Relaxed structures from a DFT study of interstitial H at the I1 stacking fault on (0001) in InN (P63mc)

They can include metastable forms and reference structures, such as a clean host or a free molecule. Learned potentials proposed many of the starting structures, and made any amorphous part.

A guest at one site (HIn108N108, charge +1), relaxed in r2SCAN:
217
Lattice="10.6427 -6.1446 0 0 12.2892 0 -1.7738 1.0241 25.7689" pbc="T T T"
In 1.774 3.073 0.001
N 5.321 -3.072 2.153
N 8.871 -3.074 2.167
N -0.001 0.004 2.167
N 3.549 0.004 2.167
N 7.096 0 2.152
N 1.774 3.073 2.187
N 5.319 3.07 2.167
N 8.869 3.073 2.153
N 0.003 6.145 2.167
N 3.544 6.145 2.167
N 7.094 6.145 2.152
N 1.774 9.219 2.152
In 5.326 -1.025 2.836
In 8.866 -1.022 2.838
In 7.099 2.046 2.836
In 5.324 5.123 2.838
In 8.864 5.119 2.836
In 0.001 8.199 2.836
In 3.547 8.199 2.836
In 7.091 8.19 2.836
In 1.774 11.263 2.838
In -0.005 2.046 2.853
In 3.553 2.046 2.853
In 1.774 5.127 2.853
N 5.326 -1.024 5.008
N 8.865 -1.021 5.011
N 7.098 2.046 5.008
N 5.326 5.124 5.011
N 8.864 5.121 5.008
N 0.002 8.199 5.008
N 3.546 8.199 5.008
N 7.092 8.19 5.008
N 1.774 11.261 5.011
N 0.001 2.05 5.057
N 3.546 2.05 5.057
N 1.774 5.12 5.057
In 1.774 3.073 5.642
In 5.321 -3.071 5.694
In 8.848 -3.062 5.694
In 3.55 -0.022 5.694
In 7.092 0.003 5.704
In 5.342 3.083 5.694
In 8.869 3.073 5.694
In 7.098 6.147 5.704
In -0.019 6.159 5.694
In 3.566 6.159 5.694
In 1.774 9.215 5.704
In -0.002 12.267 5.694
N 5.321 -3.071 7.863
N 8.831 -3.06 7.863
N 3.557 -0.037 7.863
N 7.095 0.001 7.875
N 5.359 3.085 7.863
N 8.869 3.073 7.863
N 7.095 6.146 7.875
N -0.029 6.173 7.863
N 3.576 6.173 7.863
N 1.774 9.218 7.875
N -0.009 12.252 7.863
N 1.774 3.073 8.012
In 5.341 -1.043 8.577
In 8.863 -1.02 8.582
In -0.142 1.967 8.556
In 3.69 1.967 8.556
In 7.122 2.042 8.577
In 5.327 5.125 8.582
In 8.85 5.102 8.577
In 1.774 5.286 8.556
In -0.007 8.221 8.577
In 3.555 8.221 8.577
In 7.068 8.187 8.577
In 1.774 11.26 8.582
H 1.774 3.073 9.04
N 7.095 -4.096 10.741
N 1.774 -1.022 10.742
N 5.321 -1.023 10.741
N 8.87 -1.024 10.742
N 7.095 2.049 10.741
N 0.004 2.052 10.715
N 3.543 2.052 10.715
N 1.774 5.116 10.715
N 5.321 5.121 10.742
N 8.869 5.122 10.741
N 0 8.194 10.741
N 3.547 8.194 10.741
In 8.868 -3.07 11.445
In 0.001 0 11.445
In 3.547 0 11.445
In 7.095 0.001 11.447
In 5.322 3.074 11.445
In -0.001 6.145 11.445
In 3.549 6.145 11.445
In 7.095 6.146 11.447
In 1.774 9.217 11.447
In 5.321 -3.071 11.45
In 1.774 3.073 11.476
In 8.869 3.073 11.45
N 5.321 -3.072 13.618
N 8.871 -3.073 13.612
N -0.001 0.003 13.612
N 3.548 0.003 13.613
N 7.096 0 13.616
N 1.774 3.073 13.624
N 5.319 3.071 13.613
N 8.869 3.073 13.618
N 0.002 6.144 13.612
N 3.545 6.144 13.613
N 7.094 6.144 13.616
N 1.773 9.219 13.616
In 3.547 -2.047 14.32
In 7.096 -2.049 14.32
In 1.773 1.019 14.325
In 5.322 1.024 14.321
In 8.87 1.024 14.32
In -0.005 4.099 14.325
In 3.552 4.099 14.325
In 7.094 4.096 14.32
In 1.773 7.171 14.321
In 5.32 7.169 14.32
In 8.867 7.168 14.321
In -0.001 10.242 14.32
N 8.868 -5.121 16.485
N 3.547 -2.047 16.485
N 7.095 -2.049 16.485
N 1.773 1.024 16.487
N 5.321 1.024 16.486
N 8.869 1.024 16.485
N -0.001 4.096 16.487
N 3.547 4.096 16.487
N 7.094 4.096 16.485
N 1.773 7.169 16.485
N 5.32 7.168 16.485
N -0.001 10.242 16.485
In 5.321 -3.072 17.181
In 8.868 -3.073 17.183
In -0.001 0 17.183
In 3.548 0 17.183
In 7.095 0 17.181
In 1.773 3.072 17.183
In 5.321 3.071 17.183
In 8.868 3.072 17.181
In 0 6.145 17.183
In 3.547 6.145 17.183
In 7.094 6.144 17.181
In 1.773 9.217 17.181
N 5.321 -3.072 19.348
N 8.869 -3.072 19.349
N 0 0 19.35
N 7.095 0 19.348
N 1.773 3.072 19.349
N 8.869 3.072 19.348
N 0 6.144 19.349
N 3.547 6.144 19.35
N 7.095 6.145 19.349
N 1.773 9.216 19.349
N 3.547 0 19.35
N 5.321 3.072 19.35
In 8.868 -5.12 20.041
In 3.547 -2.049 20.04
In 7.095 -2.048 20.041
In 1.773 1.025 20.042
In 5.322 1.023 20.041
In 8.869 1.023 20.041
In -0.001 4.096 20.042
In 3.546 4.096 20.042
In 7.095 4.096 20.04
In 1.773 7.168 20.041
In 5.321 7.168 20.041
In -0.001 10.241 20.041
N 8.869 -5.119 22.212
N 3.547 -2.048 22.21
N 7.097 -2.049 22.211
N 1.773 1.026 22.212
N 5.322 1.023 22.212
N 8.87 1.023 22.211
N 0 4.096 22.212
N 3.545 4.096 22.212
N 7.095 4.096 22.21
N 1.772 7.167 22.212
N 5.32 7.168 22.211
N 0 10.242 22.211
In 5.322 -3.072 22.897
In 8.87 -3.071 22.902
In 0 0.001 22.899
In 3.546 0 22.897
In 7.096 -0.001 22.899
In 1.772 3.073 22.903
In 5.32 3.073 22.897
In 8.869 3.071 22.897
In 0 6.143 22.902
In 3.546 6.144 22.899
In 7.096 6.145 22.897
In 1.774 9.216 22.897
N 5.324 -3.071 25.069
N 8.872 -3.07 25.077
N 0 0.003 25.073
N 3.545 0.002 25.069
N 7.097 -0.001 25.073
N 1.771 3.074 25.077
N 5.319 3.074 25.069
N 8.869 3.07 25.069
N 0 6.141 25.077
N 3.546 6.144 25.073
N 7.097 6.146 25.069
N 1.774 9.215 25.069
In 3.547 -2.048 25.749
In 5.321 1.024 25.748
In 7.095 4.097 25.749
In 5.321 7.169 25.748
In 0 10.241 25.748
In 7.096 -2.049 25.758
In -1.774 1.026 25.758
In 1.774 1.026 25.758
In 3.546 4.096 25.758
In -1.773 7.168 25.758
In 1.772 7.168 25.758

A guest at one site (HIn108N108, charge +1), relaxed in r2SCAN:
217
Lattice="10.6427 -6.1446 0 0 12.2892 0 -1.7738 1.0241 25.7689" pbc="T T T"
N 8.867 -3.079 2.161
N 3.547 -0.008 2.168
N 7.097 -0.008 2.16
N 1.774 3.065 2.167
N 5.32 3.065 2.167
N 8.87 3.065 2.16
N -0.001 6.137 2.161
N 3.547 6.138 2.161
N 7.095 6.137 2.161
N 1.773 9.206 2.161
N 5.321 9.206 2.161
N -0.003 12.281 2.159
In 5.326 -1.035 2.839
In 8.87 -1.032 2.846
In -0.003 2.04 2.842
In 7.098 2.04 2.842
In 1.774 5.116 2.845
In 5.321 5.116 2.845
In 8.867 5.112 2.846
In -0.001 8.184 2.846
In 3.547 8.184 2.848
In 7.095 8.184 2.847
In 1.768 11.254 2.839
In 3.547 2.041 2.851
N 5.331 -1.042 5.013
N 8.871 -1.035 5.02
N -0.006 2.036 5.016
N 3.547 2.034 5.036
N 7.101 2.036 5.016
N 1.774 5.114 5.019
N 5.321 5.114 5.02
N 8.867 5.109 5.02
N -0.001 8.18 5.02
N 3.547 8.179 5.023
N 7.096 8.18 5.02
N 1.764 11.247 5.013
In 8.866 -3.082 5.704
In 3.547 -0.034 5.666
In 7.099 -0.011 5.7
In 1.761 3.067 5.686
In 5.334 3.067 5.686
In 8.871 3.062 5.704
In -0.001 6.134 5.705
In 3.547 6.132 5.71
In 7.096 6.134 5.705
In 1.772 9.2 5.702
In 5.322 9.2 5.702
In -0.004 12.279 5.7
N 8.867 -3.083 7.879
N 3.547 -0.061 7.852
N 7.098 -0.01 7.876
N 1.769 3.055 7.87
N 5.325 3.055 7.87
N 8.87 3.061 7.879
N 0.002 6.129 7.881
N 3.547 6.125 7.888
N 7.092 6.129 7.881
N 1.773 9.199 7.878
N 5.321 9.199 7.878
N -0.004 12.28 7.876
In 3.547 1.982 8.398
In 5.336 -1.046 8.55
In 1.759 11.243 8.55
In 8.871 -1.036 8.565
In -0.006 2.036 8.562
In 7.101 2.036 8.562
In 1.77 5.104 8.567
In 5.324 5.104 8.567
In 8.866 5.108 8.565
In 0 8.179 8.562
In 3.547 8.178 8.564
In 7.095 8.179 8.562
H 3.549 3.203 10.325
N 1.779 -0.989 10.727
N 5.316 -0.99 10.728
N 8.876 -1.025 10.738
N -0.041 2.033 10.737
N 7.136 2.033 10.737
N 3.547 2.234 10.682
N 1.776 5.1 10.747
N 5.319 5.099 10.747
N 8.861 5.119 10.738
N 0.019 8.2 10.734
N 3.547 8.192 10.737
N 7.076 8.2 10.734
In 5.312 -3.064 11.435
In 8.837 -3.068 11.443
In 3.547 -0.04 11.444
In 7.113 -0.006 11.446
In 8.901 3.077 11.443
In 3.547 6.144 11.445
In 0.002 6.155 11.437
In 7.092 6.155 11.437
In 1.783 9.225 11.434
In -0.019 12.283 11.446
In 1.624 3.095 11.527
In 5.472 3.095 11.528
N 5.317 -3.053 13.605
N 8.867 -3.061 13.614
N -0.002 0.008 13.614
N 3.547 0.045 13.584
N 7.096 0.008 13.615
N 8.87 3.083 13.614
N 0.001 6.158 13.61
N 3.547 6.155 13.613
N 7.093 6.158 13.611
N 1.777 9.237 13.605
N 1.76 3.084 13.658
N 5.334 3.084 13.658
In 8.866 -5.108 14.322
In 3.547 -2.028 14.313
In 7.093 -2.04 14.324
In 1.761 1.029 14.337
In 5.333 1.029 14.337
In 8.87 1.037 14.322
In -0.022 4.122 14.347
In 3.547 4.114 14.328
In 7.116 4.122 14.347
In 1.774 7.185 14.317
In 5.32 7.185 14.317
In 0.001 10.249 14.324
N 8.869 -5.111 16.485
N 3.547 -2.03 16.472
N 7.094 -2.04 16.486
N 1.774 1.03 16.492
N 5.32 1.03 16.492
N 8.868 1.033 16.485
N -0.005 4.108 16.501
N 3.547 4.105 16.487
N 7.098 4.109 16.501
N 1.774 7.181 16.48
N 5.32 7.18 16.48
N 0 10.25 16.486
In 5.318 -3.061 17.181
In 8.864 -3.065 17.191
In -0.004 0.007 17.189
In 3.547 0.01 17.195
In 7.098 0.007 17.189
In 1.773 3.082 17.187
In 5.321 3.082 17.187
In 8.872 3.079 17.191
In 0.001 6.16 17.189
In 3.547 6.156 17.183
In 7.093 6.16 17.19
In 1.776 9.228 17.181
N 5.319 -3.066 19.345
N 3.547 6.15 19.347
N 1.775 9.223 19.345
N 8.867 -3.067 19.353
N -0.001 0.005 19.352
N 3.547 0.006 19.355
N 7.095 0.005 19.352
N 1.773 3.077 19.35
N 5.321 3.077 19.35
N 8.87 3.077 19.353
N 0 6.152 19.352
N 7.094 6.152 19.352
In 8.868 -5.115 20.049
In 3.547 -2.044 20.048
In 7.093 -2.044 20.046
In 1.772 1.03 20.048
In 5.322 1.03 20.048
In 8.869 1.029 20.048
In -0.001 4.102 20.045
In 3.547 4.102 20.045
In 7.094 4.102 20.045
In 1.775 7.175 20.045
In 5.319 7.175 20.045
In 0.001 10.246 20.046
N 8.869 -5.12 22.215
N 3.547 -2.047 22.213
N 7.094 -2.048 22.212
N 1.773 1.026 22.214
N 5.32 1.025 22.214
N 8.869 1.025 22.213
N 0 4.097 22.212
N 3.546 4.098 22.211
N 7.094 4.097 22.211
N 1.773 7.17 22.211
N 5.32 7.17 22.211
N 0 10.242 22.212
In 5.321 -3.072 22.904
In 8.869 -3.071 22.904
In 0 0.001 22.905
In 3.547 0.001 22.905
In 7.095 0 22.903
In 1.773 3.074 22.905
In 5.32 3.074 22.904
In 8.868 3.073 22.902
In 0 6.145 22.904
In 3.547 6.145 22.904
In 7.094 6.145 22.902
In 1.773 9.217 22.904
N 8.869 -3.075 25.073
N 3.546 -0.003 25.074
N 7.095 -0.003 25.071
N 1.773 3.069 25.074
N 5.32 3.07 25.073
N 8.868 3.069 25.071
N 0 6.141 25.073
N 3.547 6.141 25.073
N 7.094 6.141 25.07
N 1.773 9.213 25.072
N 5.321 9.213 25.072
N 0 12.286 25.075
In 7.094 -2.051 25.759
In 1.773 1.021 25.763
In 5.322 1.021 25.757
In 8.868 1.021 25.758
In 0 4.093 25.762
In 3.547 4.093 25.762
In 7.095 4.093 25.758
In 1.773 7.165 25.759
In 5.321 7.165 25.759
In 8.867 7.165 25.757
In -0.001 10.236 25.759
In 3.547 10.236 25.759

A guest at one site (HIn108N108, charge +1), relaxed in r2SCAN:
217
Lattice="10.6427 -6.1446 0 0 12.2892 0 -1.7738 1.0241 25.7689" pbc="T T T"
In 0 0.001 -0.002
In 3.548 0.001 -0.001
In 1.773 3.073 -0.002
N 8.87 -3.078 2.167
N 3.548 -0.004 2.168
N 7.096 -0.005 2.164
N 1.774 3.067 2.168
N 5.321 3.067 2.167
N 8.87 3.067 2.163
N 0.002 6.139 2.166
N 3.546 6.14 2.165
N 7.095 6.139 2.163
N 1.774 9.211 2.165
N 5.32 9.211 2.165
N 0 12.285 2.168
In 7.097 2.043 2.85
In 5.323 -1.03 2.851
In 8.87 -1.028 2.851
In 0.001 2.044 2.856
In 3.547 2.044 2.856
In 1.774 5.115 2.856
In 5.321 5.117 2.851
In 8.868 5.114 2.85
In 0 8.187 2.853
In 3.547 8.187 2.853
In 7.094 8.187 2.85
In 1.774 11.258 2.85
N 5.325 -1.037 5.022
N 8.869 -1.032 5.022
N 0.001 2.038 5.031
N 3.548 2.038 5.031
N 7.098 2.037 5.021
N 1.774 5.109 5.029
N 5.321 5.113 5.022
N 8.866 5.108 5.021
N 0.001 8.182 5.024
N 3.547 8.182 5.025
N 7.093 8.181 5.021
N 1.774 11.251 5.021
In 8.863 -3.08 5.7
In 3.549 -0.017 5.7
In 7.095 -0.01 5.707
In 1.774 3.062 5.716
In 5.327 3.065 5.7
In 8.87 3.06 5.708
In -0.001 6.135 5.709
In 3.549 6.135 5.709
In 7.095 6.135 5.707
In 1.774 9.204 5.71
In 5.321 9.205 5.708
In -0.001 12.272 5.7
N 8.857 -3.082 7.874
N 3.55 -0.027 7.874
N 7.096 -0.014 7.881
N 1.774 3.054 7.903
N 5.333 3.062 7.873
N 8.871 3.055 7.882
N 0 6.13 7.884
N 3.548 6.13 7.884
N 7.095 6.131 7.881
N 1.774 9.199 7.883
N 5.319 9.199 7.882
N -0.003 12.262 7.874
In -0.023 2.021 8.527
In 3.571 2.021 8.527
In 5.327 -1.044 8.563
In 8.868 -1.038 8.565
In 7.1 2.032 8.566
In 1.774 5.116 8.562
In 5.323 5.107 8.565
In 8.864 5.101 8.563
In 0.001 8.178 8.569
In 3.547 8.178 8.569
In 7.091 8.177 8.566
In 1.774 11.247 8.561
N 5.33 -1.046 10.738
N 8.869 -1.039 10.74
N -0.035 2.009 10.711
N 3.583 2.009 10.711
N 7.097 2.032 10.741
N 5.322 5.105 10.74
N 8.861 5.099 10.738
N 0.004 8.17 10.744
N 3.545 8.169 10.744
N 7.093 8.177 10.741
N 1.774 11.249 10.739
N 1.774 5.082 10.756
In 1.774 2.982 11.232
In 8.859 -3.082 11.428
In 3.558 -0.032 11.414
In 7.097 -0.013 11.432
In 5.332 3.063 11.428
In 8.872 3.053 11.428
In -0.006 6.125 11.435
In 3.554 6.125 11.435
In 7.094 6.131 11.432
In 1.774 9.198 11.432
In 5.319 9.198 11.428
In -0.01 12.258 11.414
H 1.775 4.187 13.109
N 5.304 -3.06 13.606
N 8.836 -3.079 13.607
N 0.002 0.037 13.597
N 3.546 0.037 13.597
N 7.103 0.003 13.611
N 5.354 3.066 13.607
N 8.886 3.085 13.606
N 1.774 3.258 13.561
N 0.001 6.135 13.62
N 3.546 6.135 13.62
N 7.087 6.148 13.611
N 1.774 9.22 13.611
In 3.539 -2.035 14.31
In 7.068 -2.041 14.317
In 1.774 0.996 14.302
In 5.34 1.026 14.319
In 8.871 1.041 14.314
In 7.123 4.104 14.317
In 1.774 7.173 14.326
In 5.319 7.186 14.314
In 8.85 7.171 14.319
In 0.009 10.254 14.31
In -0.136 4.129 14.4
In 3.684 4.129 14.4
N 1.774 1.073 16.44
N 8.865 -5.107 16.482
N 3.542 -2.022 16.475
N 7.092 -2.036 16.482
N 5.325 1.038 16.482
N 8.87 1.041 16.481
N -0.017 4.11 16.528
N 3.564 4.11 16.529
N 7.098 4.109 16.482
N 1.774 7.182 16.489
N 5.32 7.186 16.481
N 0.005 10.267 16.474
In 5.314 -3.054 17.182
In 8.846 -3.07 17.21
In 0 0.024 17.175
In 3.547 0.024 17.175
In 7.099 0.012 17.184
In 1.774 3.101 17.199
In 5.344 3.075 17.211
In 8.876 3.091 17.182
In -0.003 6.174 17.202
In 3.55 6.174 17.202
In 7.091 6.156 17.185
In 1.774 9.236 17.18
N 5.319 -3.059 19.345
N 0.006 0.016 19.336
N 3.542 0.016 19.336
N 7.095 0.011 19.348
N 8.872 3.086 19.345
N 7.095 6.156 19.348
N 1.774 9.229 19.343
N 8.864 -3.063 19.365
N 1.774 3.085 19.353
N 5.326 3.081 19.365
N 0 6.158 19.359
N 3.548 6.158 19.36
In 3.545 -2.034 20.042
In 0.003 10.256 20.043
In 8.87 -5.115 20.05
In 7.09 -2.035 20.053
In 1.774 1.037 20.053
In 5.32 1.03 20.05
In 8.866 1.039 20.051
In -0.003 4.109 20.052
In 3.55 4.109 20.052
In 7.101 4.109 20.053
In 1.774 7.184 20.053
In 5.324 7.183 20.051
N 8.87 -5.116 22.213
N 3.547 -2.04 22.207
N 7.094 -2.041 22.216
N 1.774 1.031 22.214
N 5.32 1.028 22.213
N 8.868 1.031 22.214
N 0 4.103 22.215
N 3.547 4.103 22.215
N 7.097 4.103 22.216
N 1.774 7.176 22.216
N 5.322 7.176 22.214
N 0.001 10.25 22.207
In 5.319 -3.065 22.908
In 8.868 -3.067 22.908
In 0.001 0.006 22.911
In 3.547 0.006 22.91
In 7.095 0.006 22.91
In 1.774 3.079 22.911
In 5.322 3.078 22.907
In 8.871 3.08 22.908
In -0.001 6.151 22.909
In 3.548 6.151 22.908
In 7.096 6.151 22.91
In 1.774 9.225 22.906
N 5.321 -3.071 25.074
N 8.869 -3.072 25.074
N 0.001 0.001 25.077
N 3.547 0.001 25.075
N 7.096 0.001 25.076
N 1.774 3.073 25.076
N 5.321 3.073 25.074
N 8.87 3.073 25.074
N 0 6.145 25.075
N 3.547 6.145 25.075
N 7.096 6.146 25.075
N 1.774 9.218 25.072
In 3.547 -2.048 25.765
In 7.096 -2.048 25.766
In 5.322 1.025 25.764
In 3.548 4.097 25.766
In 7.096 4.096 25.763
In -1.773 7.169 25.766
In 1.773 7.169 25.765
In 5.321 7.169 25.764
In 0.001 10.241 25.766

A guest at one site (HIn108N108, charge +1), relaxed in r2SCAN:
217
Lattice="10.6427 -6.1446 0 0 12.2892 0 -1.7738 1.0241 25.7689" pbc="T T T"
N 5.322 -3.072 2.165
N 8.871 -3.072 2.165
N 0.001 0.002 2.166
N 3.548 0.002 2.166
N 7.097 0 2.166
N 1.774 3.073 2.167
N 5.32 3.072 2.166
N 8.87 3.073 2.165
N 0.002 6.144 2.165
N 3.547 6.144 2.166
N 7.095 6.145 2.165
N 1.774 9.218 2.165
In 7.097 -4.096 2.851
In 1.774 -1.023 2.853
In 5.321 -1.023 2.851
In 8.871 -1.024 2.853
In 0.001 2.049 2.856
In 3.547 2.049 2.856
In 7.095 2.049 2.851
In 1.774 5.12 2.856
In 5.321 5.121 2.853
In 8.87 5.121 2.851
In 0.001 8.192 2.851
In 3.548 8.192 2.851
N 7.098 -4.095 5.023
N 1.774 -1.022 5.026
N 5.32 -1.023 5.023
N 8.871 -1.025 5.026
N 0.003 2.05 5.031
N 3.546 2.05 5.031
N 7.094 2.049 5.023
N 1.774 5.118 5.031
N 5.32 5.12 5.026
N 8.871 5.122 5.023
N 0.001 8.191 5.023
N 3.548 8.191 5.023
In 5.322 -3.072 5.703
In 8.87 -3.072 5.711
In 0 0.001 5.711
In 3.548 0.001 5.711
In 7.096 0 5.703
In 1.774 3.073 5.72
In 5.322 3.072 5.711
In 8.869 3.073 5.703
In 0.001 6.145 5.711
In 3.548 6.145 5.711
In 7.095 6.145 5.703
In 1.774 9.218 5.703
N 5.322 -3.072 7.876
N 8.871 -3.074 7.889
N -0.001 0.002 7.889
N 3.549 0.002 7.888
N 7.098 -0.001 7.876
N 1.774 3.073 7.905
N 5.321 3.071 7.889
N 8.869 3.073 7.876
N 0.003 6.145 7.889
N 3.546 6.145 7.889
N 7.093 6.143 7.876
N 1.774 9.22 7.876
In 1.774 -1.025 8.564
In 5.327 -1.026 8.559
In 8.868 -1.023 8.564
In -0.004 2.046 8.57
In 3.553 2.046 8.57
In 7.1 2.045 8.559
In 1.774 5.127 8.57
In 5.323 5.122 8.564
In 8.864 5.119 8.559
In 0.001 8.199 8.559
In 3.547 8.199 8.559
In 7.091 8.19 8.559
N 1.775 -1.023 10.738
N 5.329 -1.025 10.731
N 8.87 -1.024 10.738
N 7.1 2.043 10.731
N 5.322 5.121 10.738
N 8.863 5.12 10.731
N 0.003 8.2 10.731
N 3.546 8.2 10.731
N 7.092 8.188 10.731
N 0.002 2.05 10.77
N 3.547 2.05 10.77
N 1.775 5.119 10.77
In 5.322 -3.072 11.42
In 8.85 -3.07 11.42
In 3.556 -0.018 11.42
In 7.096 0 11.43
In 1.775 3.073 11.357
In 5.341 3.075 11.42
In 8.87 3.073 11.42
In 7.095 6.145 11.43
In -0.011 6.161 11.42
In 3.56 6.161 11.42
In 1.774 9.218 11.43
In -0.007 12.271 11.42
N 5.322 -3.072 13.595
N 8.832 -3.08 13.595
N 3.574 -0.028 13.595
N 7.093 0.002 13.607
N 5.36 3.064 13.595
N 8.869 3.073 13.595
N 7.098 6.146 13.607
N -0.011 6.182 13.595
N 3.56 6.182 13.595
N 1.774 9.214 13.607
N -0.025 12.261 13.595
N 1.774 3.073 13.75
In 7.068 -2.04 14.315
In 1.774 0.86 14.299
In 5.324 1.023 14.317
In 8.848 1.044 14.315
In 7.123 4.105 14.315
In -0.142 4.179 14.299
In 3.691 4.179 14.299
In 1.774 7.172 14.317
In 5.343 7.189 14.315
In 8.867 7.167 14.317
In -0.006 10.213 14.315
In 3.555 10.213 14.315
H 1.775 3.074 14.779
N 8.871 -5.119 16.479
N 3.548 -2.048 16.479
N 7.096 -2.048 16.479
N 1.774 1.029 16.456
N 5.32 1.025 16.479
N 8.869 1.025 16.479
N 0.005 4.095 16.456
N 3.544 4.095 16.456
N 7.096 4.097 16.479
N 1.774 7.167 16.479
N 5.322 7.169 16.479
N 0.001 10.241 16.479
In 5.322 -3.072 17.185
In 8.868 -3.073 17.181
In -0.001 0 17.181
In 3.549 0 17.181
In 7.095 0.001 17.182
In 1.774 3.073 17.212
In 5.323 3.072 17.181
In 8.869 3.073 17.185
In 0.001 6.147 17.181
In 3.548 6.147 17.181
In 7.096 6.145 17.182
In 1.774 9.217 17.182
N 5.322 -3.072 19.347
N 8.871 -3.071 19.343
N 0.002 0.002 19.343
N 3.547 0.002 19.343
N 7.095 0.001 19.345
N 5.32 3.074 19.343
N 8.87 3.073 19.347
N 0.001 6.143 19.343
N 3.548 6.143 19.343
N 7.096 6.145 19.345
N 1.774 9.217 19.345
N 1.775 3.073 19.355
In 8.87 -5.12 20.044
In 3.548 -2.048 20.044
In 7.096 -2.047 20.044
In 5.322 1.025 20.044
In 8.869 1.024 20.044
In 7.095 4.097 20.044
In 1.774 7.169 20.044
In 5.322 7.169 20.044
In 0.001 10.241 20.044
In 1.774 1.019 20.051
In -0.004 4.1 20.051
In 3.553 4.1 20.051
N 8.87 -5.12 22.208
N 3.548 -2.047 22.209
N 7.096 -2.048 22.209
N 1.774 1.025 22.213
N 5.322 1.025 22.209
N 8.87 1.024 22.209
N 0.001 4.097 22.212
N 3.548 4.097 22.213
N 7.095 4.097 22.209
N 1.774 7.169 22.208
N 5.321 7.169 22.209
N 0.001 10.242 22.209
In 5.322 -3.072 22.904
In 8.869 -3.072 22.906
In -0.001 0 22.907
In 3.549 0 22.907
In 7.096 0 22.904
In 1.774 3.073 22.908
In 5.323 3.072 22.907
In 8.87 3.073 22.904
In 0.001 6.146 22.906
In 3.548 6.146 22.907
In 7.096 6.145 22.904
In 1.774 9.217 22.904
N 5.322 -3.072 25.072
N 8.87 -3.072 25.073
N 0 0.001 25.073
N 3.548 0.001 25.074
N 7.096 0 25.072
N 1.774 3.073 25.074
N 5.322 3.073 25.074
N 8.87 3.072 25.072
N 0.001 6.145 25.073
N 3.548 6.145 25.074
N 7.096 6.145 25.072
N 1.774 9.217 25.072
In 3.548 -2.048 25.763
In 7.096 -2.048 25.764
In -1.773 1.025 25.765
In 1.774 1.025 25.765
In 5.323 1.024 25.765
In 0 4.097 25.766
In 3.548 4.097 25.765
In 7.096 4.097 25.763
In -1.773 7.169 25.764
In 1.774 7.169 25.765
In 5.322 7.169 25.764
In 0 10.241 25.764
